Relaxed structures from a DFT study of these cases:
- trimethylaluminium adsorbed on a full inhibitor layer of butanethiol (bound by BuSH → C4H9S* + ½ H2; 5.7 per nm²) on bare Ru(0001)
- the reaction AlMe3 → AlMe2* + Me* (AlMe3 = trimethylaluminium) at a full inhibitor layer of butanethiol (bound by BuSH → C4H9S* + ½ H2; 5.7 per nm²) on bare Ru(0001)
- the reaction [C4H9S]* + AlMe3 → Me* + [C4H9S]AlMe2 (AlMe3 = trimethylaluminium) at a full inhibitor layer of butanethiol (bound by BuSH → C4H9S* + ½ H2; 5.7 per nm²) on bare Ru(0001)
- the reaction AlMe3 → C3H8Al* + H* (by C-H scission; AlMe3 = trimethylaluminium) at a full inhibitor layer of butanethiol (bound by BuSH → C4H9S* + ½ H2; 5.7 per nm²) on bare Ru(0001)
- trimethylaluminium adsorbed on a full inhibitor layer of butanethiol (bound by BuSH → C4H9S* + ½ H2; 5.7 per nm²), less one molecule per cell, on bare Ru(0001)
- the reaction AlMe3 → AlMe2* + Me* (AlMe3 = trimethylaluminium) at a full inhibitor layer of butanethiol (bound by BuSH → C4H9S* + ½ H2; 5.7 per nm²), less one molecule per cell, on bare Ru(0001)
- the reaction AlMe3 → C3H8Al* + H* (by C-H scission; AlMe3 = trimethylaluminium) at a full inhibitor layer of butanethiol (bound by BuSH → C4H9S* + ½ H2; 5.7 per nm²), less one molecule per cell, on bare Ru(0001)
- the reaction [C4H9S]* + AlMe3 → Me* + [C4H9S]AlMe2* (AlMe3 = trimethylaluminium) at a full inhibitor layer of butanethiol (bound by BuSH → C4H9S* + ½ H2; 5.7 per nm²), less one molecule per cell, on bare Ru(0001)

They can include metastable forms and reference structures, such as a clean host or a free molecule. Learned potentials proposed many of the starting structures, and made any amorphous part.

A slab (C32H72Ru100S8), relaxed in r2SCAN+rVV10 with the first 50 atoms held:
212
Lattice="13.485 0 0 -6.7425 11.6784 0 0 0 27.5" pbc="T T F"
Ru 0 1.557 6
Ru 2.697 1.557 6
Ru 5.394 1.557 6
Ru 8.091 1.557 6
Ru 10.788 1.557 6
Ru -1.349 3.893 6
Ru 1.348 3.893 6
Ru 4.045 3.893 6
Ru 6.742 3.893 6
Ru 9.439 3.893 6
Ru -2.697 6.229 6
Ru 0 6.229 6
Ru 2.697 6.229 6
Ru 5.394 6.229 6
Ru 8.091 6.229 6
Ru -4.046 8.564 6
Ru -1.349 8.564 6
Ru 1.348 8.564 6
Ru 4.045 8.564 6
Ru 6.742 8.564 6
Ru -5.394 10.9 6
Ru -2.697 10.9 6
Ru 0 10.9 6
Ru 2.697 10.9 6
Ru 5.394 10.9 6
Ru 1.348 0.779 8.126
Ru 4.045 0.779 8.126
Ru 6.742 0.779 8.126
Ru 9.439 0.779 8.126
Ru 12.136 0.779 8.126
Ru 0 3.114 8.126
Ru 2.697 3.114 8.126
Ru 5.394 3.114 8.126
Ru 8.091 3.114 8.126
Ru 10.788 3.114 8.126
Ru -1.349 5.45 8.126
Ru 1.348 5.45 8.126
Ru 4.045 5.45 8.126
Ru 6.742 5.45 8.126
Ru 9.439 5.45 8.126
Ru -2.697 7.786 8.126
Ru 0 7.786 8.126
Ru 2.697 7.786 8.126
Ru 5.394 7.786 8.126
Ru 8.091 7.786 8.126
Ru -4.046 10.121 8.126
Ru -1.349 10.121 8.126
Ru 1.348 10.121 8.126
Ru 4.045 10.121 8.126
Ru 6.742 10.121 8.126
Ru 8.092 1.547 10.226
Ru 5.391 1.551 10.24
Ru 10.793 1.556 10.237
Ru 4.05 3.89 10.248
Ru 6.734 3.895 10.25
Ru -2.693 6.238 10.248
Ru 0.001 6.222 10.238
Ru 5.402 6.236 10.24
Ru 8.086 6.229 10.242
Ru -4.044 8.571 10.232
Ru 1.351 8.554 10.243
Ru 4.052 8.564 10.233
Ru 6.743 8.568 10.242
Ru 0.007 10.902 10.239
Ru 2.692 1.549 10.253
Ru 0.017 1.56 10.264
Ru -1.351 3.891 10.267
Ru 1.346 3.884 10.255
Ru 9.454 3.886 10.254
Ru 2.699 6.232 10.251
Ru -1.352 8.557 10.253
Ru -5.394 10.912 10.26
Ru -2.701 10.907 10.266
Ru 2.706 10.904 10.255
Ru 5.4 10.906 10.262
Ru 1.339 0.775 12.311
Ru 4.021 0.774 12.343
Ru 6.747 0.791 12.29
Ru 9.427 0.768 12.308
Ru 12.167 0.76 12.346
Ru 2.688 3.143 12.309
Ru 5.396 3.089 12.327
Ru 8.071 3.125 12.294
Ru 10.796 3.115 12.317
Ru 4.083 5.409 12.313
Ru 6.786 5.435 12.31
Ru -1.326 5.454 12.32
Ru 1.37 5.454 12.317
Ru 9.436 5.456 12.301
Ru -2.686 7.765 12.33
Ru 0.006 7.818 12.305
Ru 2.716 7.785 12.305
Ru 5.438 7.761 12.325
Ru 8.073 7.794 12.308
Ru -1.339 10.104 12.306
Ru 1.352 10.114 12.316
Ru 4.06 10.116 12.32
Ru -4.062 10.165 12.349
Ru 6.758 10.164 12.29
Ru -0.041 3.145 12.365
S 4.067 8.491 14.025
S -4.096 8.563 14.008
S 10.756 1.311 14.103
S 5.496 1.521 14.113
S 2.814 4.632 14.123
S 8.1 4.598 14.123
S 0.022 9.343 14.108
S -0.602 4.57 14.33
H 1.676 2.167 14.867
H 7.048 0.215 15.399
H 6.141 4.185 15.425
H -2.582 5.38 15.396
H 6.553 5.906 15.427
H 7.379 1.952 15.502
H 10.919 3.615 15.463
H 0.926 7.595 15.471
H 3.104 11.267 15.503
C 10.695 0.264 15.639
C 6.596 1.192 15.59
H 3.963 3.14 15.571
C -1.955 4.509 15.601
C 6.957 4.9 15.56
C 0.117 8.31 15.644
H 4.876 11.362 15.621
C 2.995 3.633 15.688
H -0.821 7.748 15.672
C 1.875 2.622 15.847
H 3.537 7.043 15.824
C 3.814 8.102 15.809
C -4.534 8.45 15.79
H 7.931 8.837 15.857
H 0.729 0.154 15.973
H 8.943 7.379 16.014
H 0.954 3.135 16.129
H 2.947 8.698 16.107
H 5.848 7.751 16.401
H -3.6 10.276 16.387
H 3.054 0.95 16.473
H 3.043 4.348 16.515
H -2.553 8.871 16.499
H 5.343 9.427 16.541
C 5.009 8.394 16.692
C -3.577 9.219 16.674
C 2.182 1.504 16.835
H 9.657 1.704 16.847
H 1.252 9.742 16.772
C 10.575 1.105 16.89
C 5.882 1.235 16.924
H 11.408 1.816 16.935
H 8.19 3.764 16.902
C 7.678 4.734 16.88
C 0.334 9.151 16.885
H 5.168 0.406 16.987
C 0.99 0.559 16.957
H 5.293 2.155 17.012
C -1.332 4.587 16.987
H -0.573 5.38 17
H 8.467 5.488 16.962
H -0.48 9.878 16.989
H -0.797 3.656 17.209
H 0.113 1.089 17.342
H -5.548 11.402 17.631
H 2.45 1.91 17.819
H -2.885 5.784 17.863
H 7.454 0.235 18.006
H 7.582 1.98 18.002
H 5.988 4.056 18.03
H 6.177 5.794 17.989
H 1.173 7.5 17.979
C 10.575 0.244 18.148
C 6.866 1.156 18.089
H 10.371 4.06 18.076
C -2.355 4.849 18.087
C 6.735 4.856 18.072
C 0.427 8.288 18.14
C -3.931 9.063 18.15
H 3.012 11.198 18.086
C 4.663 8.178 18.164
H 4.757 11.335 18.177
H 4.322 7.146 18.309
H -0.53 7.772 18.286
H -4.993 9.29 18.29
H -3.802 8.015 18.448
H 3.812 8.816 18.424
H -3.271 11.018 18.791
H 6.688 7.841 18.867
H -2.029 9.771 18.901
H 6.153 9.515 18.991
C -3.094 9.969 19.04
C 5.829 8.476 19.095
H 1.766 9.556 19.282
C 10.447 1.069 19.421
C 6.185 1.216 19.449
H 9.518 1.645 19.42
C 7.474 4.813 19.403
C 0.785 9.086 19.387
H 11.274 1.777 19.507
H 8.021 3.873 19.519
C -1.719 4.937 19.467
H 8.203 5.625 19.469
H -0.996 5.755 19.515
H 5.492 0.382 19.579
H 5.61 2.139 19.558
H 0.063 9.884 19.572
H -1.182 4.016 19.71
H 5.561 8.313 20.141
H -3.326 9.829 20.098
H 6.789 4.906 20.248
H -2.466 5.102 20.246
H 10.449 0.439 20.313
H 6.912 1.176 20.262
H 0.814 8.45 20.274

A slab (AlC35H81Ru100S8), relaxed in r2SCAN+rVV10 with the first 50 atoms held:
225
Lattice="13.485 0 0 -6.7425 11.6784 0 0 0 30" pbc="T T F"
Ru 0 1.557 6
Ru 2.697 1.557 6
Ru 5.394 1.557 6
Ru 8.091 1.557 6
Ru 10.788 1.557 6
Ru -1.349 3.893 6
Ru 1.348 3.893 6
Ru 4.045 3.893 6
Ru 6.742 3.893 6
Ru 9.439 3.893 6
Ru -2.697 6.229 6
Ru 0 6.229 6
Ru 2.697 6.229 6
Ru 5.394 6.229 6
Ru 8.091 6.229 6
Ru -4.046 8.564 6
Ru -1.349 8.564 6
Ru 1.348 8.564 6
Ru 4.045 8.564 6
Ru 6.742 8.564 6
Ru -5.394 10.9 6
Ru -2.697 10.9 6
Ru 0 10.9 6
Ru 2.697 10.9 6
Ru 5.394 10.9 6
Ru 1.348 0.779 8.126
Ru 4.045 0.779 8.126
Ru 6.742 0.779 8.126
Ru 9.439 0.779 8.126
Ru 12.136 0.779 8.126
Ru 0 3.114 8.126
Ru 2.697 3.114 8.126
Ru 5.394 3.114 8.126
Ru 8.091 3.114 8.126
Ru 10.788 3.114 8.126
Ru -1.349 5.45 8.126
Ru 1.348 5.45 8.126
Ru 4.045 5.45 8.126
Ru 6.742 5.45 8.126
Ru 9.439 5.45 8.126
Ru -2.697 7.786 8.126
Ru 0 7.786 8.126
Ru 2.697 7.786 8.126
Ru 5.394 7.786 8.126
Ru 8.091 7.786 8.126
Ru -4.046 10.121 8.126
Ru -1.349 10.121 8.126
Ru 1.348 10.121 8.126
Ru 4.045 10.121 8.126
Ru 6.742 10.121 8.126
Ru 5.394 1.554 10.23
Ru 8.091 1.555 10.208
Ru 10.792 1.564 10.229
Ru 6.74 3.9 10.244
Ru -2.698 6.237 10.232
Ru -0.008 6.223 10.229
Ru 2.694 6.224 10.247
Ru 5.401 6.239 10.249
Ru 8.089 6.231 10.244
Ru -4.045 8.569 10.233
Ru -1.345 8.557 10.239
Ru 1.346 8.553 10.243
Ru 4.046 8.561 10.226
Ru -2.702 10.903 10.242
Ru 0.006 10.903 10.236
Ru 2.701 10.897 10.241
Ru 0.008 1.552 10.289
Ru 2.682 1.568 10.259
Ru -1.353 3.881 10.27
Ru 1.343 3.874 10.255
Ru 4.039 3.893 10.255
Ru 9.449 3.896 10.255
Ru 6.735 8.579 10.269
Ru -5.399 10.903 10.268
Ru 5.408 10.906 10.267
Ru 4.082 0.785 12.285
Ru 6.791 0.78 12.28
Ru 9.417 0.778 12.266
Ru 5.418 3.121 12.294
Ru 10.78 3.116 12.323
Ru 2.688 3.165 12.336
Ru 8.082 3.15 12.293
Ru 4.052 5.424 12.309
Ru 9.413 5.439 12.319
Ru -1.346 5.458 12.306
Ru 1.342 5.483 12.279
Ru 6.754 5.464 12.28
Ru -2.678 7.752 12.308
Ru 0.001 7.819 12.314
Ru 2.682 7.76 12.299
Ru 5.402 7.766 12.33
Ru 8.095 7.781 12.31
Ru -4.038 10.113 12.308
Ru -1.337 10.107 12.296
Ru 1.355 10.124 12.306
Ru 4.039 10.094 12.308
Ru 12.103 0.749 12.394
Ru 1.439 0.764 12.403
Ru -0.014 3.181 12.45
Ru 6.738 10.129 12.378
S 5.505 1.474 14.01
S -4.012 8.482 14.032
S 10.627 1.419 14.071
S 3.909 8.53 14.053
S -0.038 9.341 14.099
S -0.342 4.692 14.235
H 2.99 0.189 14.347
S 3.562 4.28 14.281
S 8.474 4.425 14.254
Al 0.073 1.406 14.373
C 6.671 9.951 14.519
C 2.106 0.767 14.63
H 6.57 8.889 14.734
H 2.461 1.722 15.027
H 6.927 6.175 15.023
H -5.892 10.304 14.975
H 5.812 10.468 14.953
H 6.198 4.563 15.11
H 1.946 5.936 15.095
H 11.013 4.089 15.193
C 7.108 5.135 15.315
H 2.534 11.548 15.27
H 1.671 0.183 15.447
C 2.739 5.335 15.544
C 10.027 0.58 15.622
C -1.496 4.297 15.631
H -1.327 8.07 15.62
C 5.611 0.809 15.72
H 0.38 7.63 15.723
C -0.316 8.473 15.711
H -1.706 11.559 15.666
H 3.549 6.003 15.844
H 8.039 7.934 15.838
C -4.369 8.104 15.813
C 3.429 8.736 15.849
H 6.663 0.558 15.884
H 3.173 9.789 15.939
H 10.889 0.044 16.025
H -3.868 7.155 16.009
H 2.521 8.146 15.973
H -1.102 3.384 16.068
H 8.565 2.037 16.182
H -3.914 10.167 16.247
C -0.269 1.304 16.34
H -2.103 6.245 16.298
H 5.498 8.403 16.321
H 4.05 2.043 16.489
H 1.301 4.034 16.458
H -0.118 0.255 16.624
C 9.454 1.565 16.616
H 12.241 1.597 16.725
C 2.24 4.531 16.729
C -1.592 5.365 16.699
C 5.061 1.741 16.775
H 10.169 2.372 16.796
H 5.659 2.659 16.82
C 7.523 5.014 16.772
C 4.53 8.334 16.822
C -3.983 9.214 16.783
H 0.489 1.88 16.883
H 8.477 5.529 16.926
C -0.163 9.374 16.92
H 0.806 9.884 16.88
H -0.923 10.157 16.885
H 2.955 3.739 16.974
H 7.704 3.961 17.008
H -0.596 5.696 17.013
H 4.397 7.288 17.1
H -2.99 9.026 17.206
H 7.49 9.524 17.432
H 10.156 4.439 17.548
H 5.513 5.134 17.537
H 6.379 6.659 17.513
H 1.461 6.303 17.648
C 6.491 5.595 17.73
H 8.386 0.086 17.762
H 4.784 10.229 17.807
C 9.114 0.886 17.94
C -2.362 4.81 17.898
C -5.018 9.346 17.899
H 4.448 0.132 18.047
C 2.034 5.42 17.951
C 5.023 1.059 18.138
C 4.577 9.189 18.088
H -1.212 8.002 18.192
C -0.303 8.609 18.232
H 10.013 0.397 18.332
H -1.829 3.933 18.285
H 3.009 5.795 18.284
H 0.526 7.904 18.337
H 2.438 9.447 18.332
H 6.035 0.761 18.43
H 8.382 8.393 18.436
H -4.66 11.431 18.353
H 7.652 2.335 18.614
H -3.121 6.694 18.662
H 5.428 8.863 18.695
H 0.362 4.324 18.787
C 3.301 9.116 18.913
C -4.708 10.471 18.874
C 8.566 1.858 18.975
H 3.36 2.162 18.967
C -2.578 5.813 19.02
C 1.331 4.718 19.103
C 4.401 1.936 19.214
H 9.287 2.651 19.189
C 6.875 5.42 19.193
H 3.103 8.092 19.24
H 4.933 2.887 19.306
H 7.83 5.908 19.404
H -1.628 6.155 19.437
H -1.234 10.171 19.414
H -3.748 10.312 19.373
H 1.923 3.878 19.472
H 6.982 4.366 19.456
C -0.357 9.522 19.45
H 0.525 10.165 19.504
H -5.476 10.552 19.646
H 10.324 5.375 19.834
H 3.359 9.747 19.803
H 8.328 1.355 19.915
H 1.159 5.397 19.942
H 6.124 5.856 19.857
H 4.413 1.448 20.191
H -0.404 8.945 20.376

A slab (AlC35H81Ru100S8), relaxed in r2SCAN+rVV10 with the first 50 atoms held:
225
Lattice="13.485 0 0 -6.7425 11.6784 0 0 0 30" pbc="T T F"
Ru 0 1.557 6
Ru 2.697 1.557 6
Ru 5.394 1.557 6
Ru 8.091 1.557 6
Ru 10.788 1.557 6
Ru -1.349 3.893 6
Ru 1.348 3.893 6
Ru 4.045 3.893 6
Ru 6.742 3.893 6
Ru 9.439 3.893 6
Ru -2.697 6.229 6
Ru 0 6.229 6
Ru 2.697 6.229 6
Ru 5.394 6.229 6
Ru 8.091 6.229 6
Ru -4.046 8.564 6
Ru -1.349 8.564 6
Ru 1.348 8.564 6
Ru 4.045 8.564 6
Ru 6.742 8.564 6
Ru -5.394 10.9 6
Ru -2.697 10.9 6
Ru 0 10.9 6
Ru 2.697 10.9 6
Ru 5.394 10.9 6
Ru 1.348 0.779 8.126
Ru 4.045 0.779 8.126
Ru 6.742 0.779 8.126
Ru 9.439 0.779 8.126
Ru 12.136 0.779 8.126
Ru 0 3.114 8.126
Ru 2.697 3.114 8.126
Ru 5.394 3.114 8.126
Ru 8.091 3.114 8.126
Ru 10.788 3.114 8.126
Ru -1.349 5.45 8.126
Ru 1.348 5.45 8.126
Ru 4.045 5.45 8.126
Ru 6.742 5.45 8.126
Ru 9.439 5.45 8.126
Ru -2.697 7.786 8.126
Ru 0 7.786 8.126
Ru 2.697 7.786 8.126
Ru 5.394 7.786 8.126
Ru 8.091 7.786 8.126
Ru -4.046 10.121 8.126
Ru -1.349 10.121 8.126
Ru 1.348 10.121 8.126
Ru 4.045 10.121 8.126
Ru 6.742 10.121 8.126
Ru 5.396 1.558 10.233
Ru 8.093 1.555 10.223
Ru 10.79 1.562 10.23
Ru 1.353 3.886 10.247
Ru 6.736 3.899 10.241
Ru -2.696 6.233 10.245
Ru 0 6.223 10.231
Ru 2.693 6.225 10.237
Ru 5.397 6.237 10.249
Ru 8.095 6.232 10.246
Ru 1.344 8.55 10.243
Ru -4.045 8.563 10.228
Ru -1.347 8.557 10.244
Ru 4.046 8.566 10.228
Ru -2.7 10.902 10.242
Ru 0.007 10.901 10.233
Ru 2.701 10.899 10.241
Ru 0.004 1.542 10.277
Ru 2.685 1.574 10.28
Ru -1.363 3.88 10.253
Ru 4.038 3.899 10.251
Ru 9.447 3.895 10.256
Ru 6.736 8.58 10.267
Ru -5.402 10.902 10.259
Ru 5.407 10.909 10.265
Ru 4.067 0.771 12.292
Ru 6.795 0.777 12.282
Ru 9.419 0.769 12.286
Ru 5.418 3.094 12.305
Ru 10.789 3.127 12.33
Ru 2.71 3.171 12.344
Ru 8.081 3.158 12.302
Ru 4.054 5.422 12.308
Ru 9.413 5.435 12.329
Ru -1.358 5.465 12.274
Ru 1.3 5.475 12.314
Ru 6.746 5.465 12.274
Ru -2.679 7.747 12.319
Ru -0.008 7.812 12.323
Ru 2.692 7.766 12.296
Ru 5.406 7.766 12.323
Ru 8.093 7.782 12.313
Ru -4.043 10.117 12.3
Ru -1.342 10.105 12.29
Ru 1.354 10.125 12.307
Ru 4.039 10.095 12.306
Ru 1.421 0.758 12.399
Ru 12.119 0.756 12.403
Ru -0.013 3.182 12.352
Ru 6.738 10.128 12.368
S 5.534 1.498 14.015
S -4.016 8.497 14.033
S 10.644 1.476 14.052
S 3.883 8.577 14.067
S -0.052 9.347 14.086
S 3.739 4.289 14.321
S 8.522 4.422 14.277
S 0.304 4.463 14.279
H 2.927 0.165 14.372
Al 0.109 1.618 14.359
C 6.676 10.003 14.509
C 2.046 0.769 14.604
H -1.501 6.04 14.831
H 6.404 8.991 14.809
H -5.834 10.239 14.92
H 5.926 10.691 14.904
H 2.422 1.709 15.018
H 7.009 6.218 14.979
H -1.991 4.36 15.063
H 6.221 4.642 15.052
C -1.182 5.072 15.238
H 2.246 6.009 15.196
C 7.147 5.176 15.285
H 1.549 0.204 15.4
H 9.283 0.337 15.645
C 3.113 5.476 15.591
H 2.629 9.865 15.618
H 3.937 6.192 15.69
H -1.332 8.162 15.693
C 10.167 0.961 15.785
C 5.943 1.603 15.813
H 0.395 7.796 15.841
H 7.981 7.873 15.775
C -4.423 8.019 15.772
C -0.335 8.605 15.754
C 3.197 8.943 15.755
H 6.408 2.584 15.937
H -3.937 7.05 15.907
H 6.693 0.829 15.995
H 2.503 8.131 15.977
H 10.994 0.351 16.155
C -0.202 1.665 16.315
H 3.941 2.132 16.327
H 8.948 2.612 16.37
H 10.65 2.943 16.415
H 5.01 9.798 16.541
H 4.301 0.437 16.572
H -4.469 10.001 16.598
H -0.304 0.639 16.691
C 4.713 1.447 16.685
H -1.051 2.237 16.677
C 9.909 2.178 16.654
C -0.827 5.172 16.713
H 0.7 2.078 16.781
H 1.937 4.161 16.813
C 7.478 5.066 16.767
C -4.039 9.023 16.839
C 4.255 9.062 16.831
H -0.973 10.381 16.783
C 2.822 4.8 16.916
H -0.002 5.878 16.853
H 4.783 8.106 16.921
H -2.953 9.16 16.873
C -0.218 9.595 16.897
H 0.759 10.091 16.857
H 7.589 4.012 17.044
H 8.444 5.537 16.977
H -0.463 4.202 17.064
H 3.652 4.137 17.185
H 10.605 4.976 17.324
H -2.299 6.626 17.291
H 5.437 5.236 17.397
H 6.308 6.754 17.392
C -2.016 5.604 17.565
C 6.401 5.691 17.643
H 1.821 6.512 17.747
C 2.613 5.812 18.038
H 8.4 0.348 18.058
H 3.521 6.417 18.145
H 7.848 8.38 18.117
H 3.188 10.431 18.097
C 4.993 1.739 18.154
C 9.938 1.883 18.153
H 5.375 2.764 18.247
C -4.559 8.558 18.199
C -0.382 8.904 18.249
C 3.667 9.45 18.184
H 0.361 8.101 18.329
H -1.36 8.412 18.288
H 10.807 1.255 18.382
H -4.108 7.589 18.445
H 5.789 1.082 18.517
H 2.876 8.744 18.463
C 8.656 1.231 18.649
H 7.822 1.929 18.562
H 2.934 2.201 18.654
H 10.09 2.823 18.695
H 3.398 0.532 18.971
C 3.747 1.565 19.012
H 5.523 10.205 19.011
C -1.722 5.527 19.057
C 6.684 5.532 19.131
H -4.802 10.5 19.117
H 1.364 4.55 19.28
H -0.863 6.148 19.322
C 4.734 9.494 19.271
C -4.296 9.552 19.319
H -1.489 4.501 19.352
H 6.773 4.475 19.4
C 2.265 5.164 19.37
H 7.622 6.022 19.406
H 5.203 8.513 19.394
H -3.228 9.759 19.423
C -0.237 9.85 19.432
H -0.967 10.662 19.376
H 0.757 10.302 19.453
H 8.729 0.923 19.694
H 3.075 4.514 19.709
H -2.575 5.861 19.654
H 5.888 5.964 19.742
H 3.936 1.815 20.058
H 2.086 5.91 20.147
H 4.319 9.79 20.236
H -4.659 9.179 20.279
H -0.39 9.329 20.379

A slab (C32H72Ru100S8), relaxed in r2SCAN+rVV10 with the first 50 atoms held:
212
Lattice="13.485 0 0 -6.7425 11.6784 0 0 0 27.5" pbc="T T F"
Ru 0 1.557 6
Ru 2.697 1.557 6
Ru 5.394 1.557 6
Ru 8.091 1.557 6
Ru 10.788 1.557 6
Ru -1.349 3.893 6
Ru 1.348 3.893 6
Ru 4.045 3.893 6
Ru 6.742 3.893 6
Ru 9.439 3.893 6
Ru -2.697 6.229 6
Ru 0 6.229 6
Ru 2.697 6.229 6
Ru 5.394 6.229 6
Ru 8.091 6.229 6
Ru -4.046 8.564 6
Ru -1.349 8.564 6
Ru 1.348 8.564 6
Ru 4.045 8.564 6
Ru 6.742 8.564 6
Ru -5.394 10.9 6
Ru -2.697 10.9 6
Ru 0 10.9 6
Ru 2.697 10.9 6
Ru 5.394 10.9 6
Ru 1.348 0.779 8.126
Ru 4.045 0.779 8.126
Ru 6.742 0.779 8.126
Ru 9.439 0.779 8.126
Ru 12.136 0.779 8.126
Ru 0 3.114 8.126
Ru 2.697 3.114 8.126
Ru 5.394 3.114 8.126
Ru 8.091 3.114 8.126
Ru 10.788 3.114 8.126
Ru -1.349 5.45 8.126
Ru 1.348 5.45 8.126
Ru 4.045 5.45 8.126
Ru 6.742 5.45 8.126
Ru 9.439 5.45 8.126
Ru -2.697 7.786 8.126
Ru 0 7.786 8.126
Ru 2.697 7.786 8.126
Ru 5.394 7.786 8.126
Ru 8.091 7.786 8.126
Ru -4.046 10.121 8.126
Ru -1.349 10.121 8.126
Ru 1.348 10.121 8.126
Ru 4.045 10.121 8.126
Ru 6.742 10.121 8.126
Ru 5.386 1.557 10.241
Ru 8.091 1.552 10.242
Ru 10.789 1.558 10.227
Ru 6.736 3.896 10.244
Ru -2.701 6.237 10.244
Ru -0.002 6.223 10.232
Ru 2.698 6.231 10.243
Ru 5.401 6.24 10.247
Ru 8.096 6.229 10.245
Ru -4.046 8.568 10.232
Ru -1.355 8.556 10.248
Ru 1.354 8.553 10.247
Ru 4.051 8.564 10.231
Ru 0.003 10.906 10.246
Ru 2.704 10.904 10.243
Ru 0.012 1.55 10.257
Ru 2.684 1.565 10.272
Ru -1.356 3.886 10.253
Ru 1.358 3.891 10.259
Ru 4.04 3.891 10.25
Ru 9.446 3.895 10.254
Ru 6.742 8.568 10.257
Ru -5.388 10.909 10.268
Ru -2.71 10.903 10.257
Ru 5.4 10.904 10.255
Ru 12.194 0.743 12.348
Ru 1.344 0.776 12.315
Ru 4.018 0.766 12.329
Ru 6.785 0.774 12.309
Ru 9.429 0.758 12.313
Ru -0.001 3.128 12.327
Ru 5.404 3.099 12.313
Ru 10.796 3.108 12.32
Ru 8.094 3.153 12.305
Ru -1.329 5.44 12.286
Ru 4.05 5.423 12.299
Ru 9.419 5.42 12.336
Ru 1.302 5.491 12.311
Ru 6.744 5.47 12.273
Ru -2.695 7.756 12.328
Ru -0.004 7.808 12.317
Ru 2.708 7.773 12.321
Ru 5.433 7.767 12.343
Ru 8.081 7.776 12.317
Ru -1.35 10.109 12.299
Ru 1.348 10.123 12.315
Ru 4.053 10.114 12.309
Ru 6.754 10.158 12.293
Ru 2.692 3.148 12.365
Ru -4.063 10.164 12.357
S 5.412 1.488 14.009
S 10.778 1.492 13.996
S -4.07 8.53 14.033
S 4.02 8.592 14.034
S -0.009 9.33 14.057
S 0.071 4.625 14.179
S 3.685 4.307 14.291
S 8.658 4.305 14.303
H 6.33 4.521 14.978
H 7.157 6.084 15.048
H -1.458 6.354 14.961
H -2.137 4.744 15.172
H 2.202 6.024 15.212
C 7.254 5.02 15.284
C -1.235 5.344 15.314
H 3.436 0.172 15.625
H 2.968 1.853 15.592
C 3.057 5.461 15.591
H 3.9 6.149 15.723
H 2.925 9.824 15.732
C 10.531 1.246 15.805
C 5.068 1.55 15.823
C -4.55 8.092 15.762
H 7.846 8.18 15.786
C 0.021 8.775 15.807
C 3.607 8.971 15.795
H 9.208 7.036 15.853
H -0.866 8.149 15.931
H 0.906 8.14 15.896
H 10.682 0.177 15.971
H 9.484 1.501 15.982
C 3.632 1.143 16.096
H 5.264 2.583 16.126
H -0.98 1.971 16.187
H 3.057 8.106 16.174
H 5.406 10.074 16.236
H 5.8 0.889 16.293
H 11.225 3.149 16.433
H 0.818 10.642 16.515
C 11.497 2.104 16.596
H 5.466 8.373 16.672
C 4.814 9.255 16.663
H -4.178 9.988 16.694
H -0.919 10.467 16.712
H 1.832 4.148 16.76
C 7.524 4.794 16.764
C -0.756 5.338 16.752
H 0.134 5.967 16.846
C -3.907 8.938 16.839
H -2.814 8.887 16.76
C 0.031 9.927 16.788
C 2.757 4.721 16.878
H 7.599 3.716 16.956
H -0.453 4.326 17.043
H 8.498 5.22 17.034
H 3.548 3.985 17.065
H 1.38 0.118 17.311
H 5.47 4.993 17.346
H 1.295 1.869 17.439
H -2.104 6.869 17.415
H 6.389 6.481 17.454
C 3.307 1.088 17.586
H -2.75 5.249 17.551
C 6.44 5.402 17.645
C -1.84 5.844 17.697
C 1.805 0.984 17.828
H 1.886 6.407 17.912
H 3.827 0.238 18.044
C 11.498 1.809 18.095
H 3.692 1.984 18.087
C 2.658 5.647 18.087
C 4.378 9.594 18.089
H 3.784 10.516 18.07
H 3.602 6.196 18.195
C -4.361 8.463 18.218
C 0.238 9.447 18.221
H 11.795 0.768 18.261
H -4.115 7.401 18.33
H 8.033 8.527 18.266
H 1.195 8.916 18.287
H 9.369 1.439 18.367
H -0.536 8.711 18.468
H 3.704 8.809 18.451
H -1.211 2.422 18.567
H 9.845 3.118 18.603
H 6.289 10.448 18.676
C 10.157 2.083 18.767
H 1.564 0.896 18.891
H 1 11.315 19.009
C 6.676 5.151 19.128
C 5.546 9.741 19.054
C -1.424 5.802 19.161
H 6.047 8.781 19.2
C 0.209 10.592 19.224
H -0.745 11.125 19.181
H 6.702 4.08 19.343
H 1.414 4.33 19.275
H -0.505 6.371 19.324
H -2.658 9.208 19.338
H -4.035 10.31 19.305
C 2.352 4.884 19.369
H 7.631 5.576 19.449
C -3.75 9.258 19.363
H -1.235 4.775 19.484
H 3.142 4.159 19.584
H 5.89 5.596 19.743
H 10.207 1.913 19.844
H -2.197 6.219 19.81
H 5.215 10.094 20.033
H 2.263 5.549 20.23
H 0.349 10.237 20.246
H -4.078 8.876 20.332
